Relaxed surfaces of Li2H2SO5 (P21)

Miller indices refer to the conventional cell with roughly a = 5.4 Å, b = 4.8 Å, c = 8.1 Å, beta = 107.0°. A slab's termination, or an adsorbate's site, needn't be the most stable one. Unless it was free, the lattice is the bulk crystal's, which may come from another functional.

A (001) slab (8 H, 8 Li, 20 O and 4 S atoms), relaxed in r2SCAN:
40
Lattice="4.8228 0 0 0 5.4574 0 0 0 28.8534" pbc="T T F"
Li 0.072 0.52 7.586
O 1.837 1.186 7.634
O 4.717 4.114 7.704
H 0.649 3.658 8.117
H 3.933 3.725 8.115
O 3.868 1.405 8.92
S 2.398 1.629 8.914
O 2.142 3.08 9.109
O 1.804 0.849 10.035
Li 2.354 4.439 10.49
Li 4.786 1.06 10.618
O 4.18 4.722 11.132
O 4.39 2.431 11.881
S 4.761 3.825 12.161
O 1.414 3.989 12.164
H 2.887 1.825 12.98
O 4.234 4.215 13.492
Li 2.411 4.835 13.609
O 2.557 1.283 13.716
H 1.735 1.679 14.056
H 4.146 1.394 14.797
O 0.146 1.79 15.138
Li 0 3.695 15.245
O 1.822 4.315 15.362
H 0.476 1.248 15.874
O 3.825 4.541 16.689
S 2.35 4.705 16.692
O 1.979 0.642 16.972
O 1.769 3.808 17.722
Li 2.374 2.013 18.236
Li 4.766 4.091 18.363
O 4.216 2.223 18.819
O 4.553 5.45 19.745
S 4.809 1.444 19.939
O 1.457 1.667 19.934
H 1.522 4.805 20.738
H 3.061 4.872 20.736
O 2.305 4.416 21.149
O 4.248 1.886 21.22
Li 2.483 2.553 21.268

A (10-1) slab (12 H, 12 Li, 30 O and 6 S atoms), relaxed in r2SCAN:
60
Lattice="4.8228 0 0 0 8.3625 0 0 0 30.8713" pbc="T T F"
H 0.724 3.809 7.359
O 4.746 3.784 7.89
H 4.659 4.674 8.278
O 1.706 0.2 8.707
Li 0.012 7.836 9.117
Li 4.762 2.615 9.47
O 4.511 6.054 9.56
O 3.778 0.935 9.73
S 2.296 0.857 9.879
O 1.775 2.245 9.997
O 4.238 3.984 10.758
S 4.785 5.358 10.837
O 1.952 0.107 11.11
O 1.42 5.284 11.075
Li 2.393 3.632 11.192
O 4.156 6.09 11.961
Li 2.342 6.779 11.951
H 0.557 0.908 12.107
H 4.178 1.825 12.593
O 0.17 1.37 12.871
O 2.577 2.843 12.925
H 1.753 2.403 13.201
H 2.928 3.353 13.674
O 1.74 6.638 13.816
Li 4.748 5.926 13.857
Li 4.803 0.615 14.61
O 4.378 4.227 14.649
O 3.8 7.334 14.867
S 2.327 7.262 15.028
O 1.793 0.276 15.165
O 4.204 2.071 15.706
S 4.738 3.448 15.843
O 1.389 3.376 16.004
O 1.966 6.483 16.222
Li 2.392 1.733 16.262
Li 2.336 4.784 17.014
O 4.151 4.072 17.055
H 0.516 7.357 17.197
H 4.165 8.307 17.67
O 0.166 7.867 17.946
O 2.582 0.977 18.001
H 1.767 0.522 18.278
H 2.969 1.439 18.765
Li 4.754 3.931 18.92
O 1.745 4.62 18.91
Li 4.805 7.078 19.679
O 4.363 2.24 19.762
O 3.832 5.426 19.797
S 2.374 5.352 20.034
O 1.826 6.725 20.114
O 4.186 0.102 20.874
S 4.708 1.49 20.992
O 1.367 1.413 21.141
O 2.1 4.656 21.311
Li 2.351 8.095 21.401
Li 2.423 2.874 21.754
O 4.118 2.148 22.164
H 2.247 6.036 22.593
O 2.335 6.926 22.982
H 3.135 6.901 23.512

A (011) slab (12 H, 12 Li, 30 O and 6 S atoms), relaxed in r2SCAN with the first 22 atoms held:
60
Lattice="5.4574 0 0 -2.385 9.1516 0 0 0 26.2625" pbc="T T F"
H 1.252 6.793 11.035
H 1.696 4.595 11.129
Li -0.619 3.892 11.441
O 4.718 0.85 11.634
H 1.82 3.079 11.569
O 1.282 3.885 11.651
Li 1.053 0.077 11.856
O -1.126 5.699 11.856
O 2.425 1.359 12.215
S 3.822 1.416 12.672
O 4.199 2.83 12.914
O 0.648 6.979 12.863
S -0.749 6.545 13.015
O -1.645 7.726 13.06
H 1.377 3.972 13.58
O 3.997 0.652 13.932
Li 2.02 7.871 13.851
Li 3.691 4.005 14.349
O -0.924 5.755 14.259
O 1.79 3.82 14.448
H 1.252 4.251 15.134
H 1.696 2.054 15.228
O -0.47 3.564 7.506
Li -0.296 6.582 7.506
H 2.268 7.174 7.53
H 2.044 5.619 7.603
O 1.587 6.485 7.553
O -1.202 8.192 7.747
O 2.626 3.941 7.939
Li 1.166 2.729 7.959
S 4.003 4.031 8.484
O 3.001 0.293 8.75
O -1.181 5.469 8.783
O 0.735 1.131 8.885
S -0.794 9.064 8.874
H 1.392 6.505 9.498
Li 4.386 1.23 9.704
O 4.093 3.247 9.743
O -1.02 8.321 10.148
Li 3.696 6.562 10.278
O 1.792 6.34 10.365
H 1.815 0.511 15.621
Li 4.823 1.329 15.566
O 1.273 1.319 15.706
O 2.376 7.549 15.752
O 4.33 3.166 15.965
Li -1.316 6.726 15.98
O 0.05 8.024 16.192
S 1.41 8.059 16.772
O 0.666 4.472 16.909
O 4.135 0.328 17.067
S -0.718 4.003 17.125
O 3.83 5.175 17.202
H 1.486 1.55 17.458
Li 2.024 5.472 17.733
O 1.507 7.252 17.987
Li 3.605 1.61 18.351
O 1.74 1.752 18.383
O -0.796 3.202 18.36
H 1.055 2.366 18.676

A (10-2) slab (12 H, 12 Li, 30 O and 6 S atoms), relaxed in r2SCAN:
60
Lattice="4.8228 0 0 0 11.5434 0 0 0 23.9209" pbc="T T F"
H 0.191 3.045 6.964
O 4.318 6.336 7.096
O 4.451 8.753 7.12
Li 0.025 10.515 7.358
O 1.705 11.386 7.384
Li 2.54 6.023 7.607
S 4.777 7.524 7.839
O 0.079 3.12 7.915
H 4.093 3.658 8.052
O 1.421 7.421 8.061
O 3.8 0.021 8.586
O 2.549 4.403 8.628
H 1.721 3.894 8.663
S 2.322 11.436 8.714
Li 4.816 1.576 9.111
O 4.114 7.544 9.183
O 1.817 1.086 9.449
H 2.879 4.518 9.539
Li 2.375 8.339 9.468
O 1.987 10.224 9.494
O 4.222 2.416 10.727
O 4.381 4.816 10.734
H 0.615 10.5 10.73
Li 4.76 6.7 10.796
Li 2.41 1.859 11.099
O 1.749 7.379 11.097
S 4.749 3.59 11.465
H 4.218 11.118 11.537
O 1.402 3.467 11.572
O 0.207 10.59 11.611
O 2.619 0.399 12.31
O 3.813 7.522 12.349
H 1.806 11.414 12.384
S 2.338 7.398 12.456
O 4.16 3.609 12.824
Li 4.821 9.13 12.822
Li 2.349 4.289 13.125
H 3.026 0.488 13.191
O 1.97 6.173 13.187
O 1.81 8.573 13.194
O 4.398 0.765 14.427
H 0.468 6.47 14.382
Li 4.786 2.65 14.453
O 4.228 9.902 14.472
O 1.702 3.445 14.738
Li 2.405 9.413 14.81
S 4.733 11.096 15.206
O 0.137 6.586 15.293
H 4.132 7.095 15.258
O 1.389 10.968 15.334
O 3.832 3.568 15.86
H 1.682 7.33 15.869
O 2.49 7.869 16.006
S 2.366 3.465 16.082
Li 0.129 4.966 16.314
O 4.117 11.147 16.537
Li 2.436 0.474 16.562
O 2.04 2.235 16.801
O 1.907 4.653 16.825
H 2.602 7.944 16.957
